Relaxed crystal structures

GdCu6O8Cl (Fm-3m), relaxed in r2SCAN+U:
{"group": "Fm-3m", "cell": {"a": 9.238}, "sites": [["Gd", "4a", 0, 0, 0], ["Cu", "24d", 0, 0.25, 0.25], ["Cl", "4b", 0.5, 0.5, 0.5], ["O", "32f", 0.1453, 0.1453, 0.1453]]}

Cu6CrO8Cl (Fm-3m), relaxed in r2SCAN+U:
{"group": "Fm-3m", "cell": {"a": 8.987}, "sites": [["Cu", "24d", 0, 0.25, 0.25], ["Cr", "4a", 0, 0, 0], ["Cl", "4b", 0.5, 0.5, 0.5], ["O", "32f", 0.1354, 0.1354, 0.1354]]}
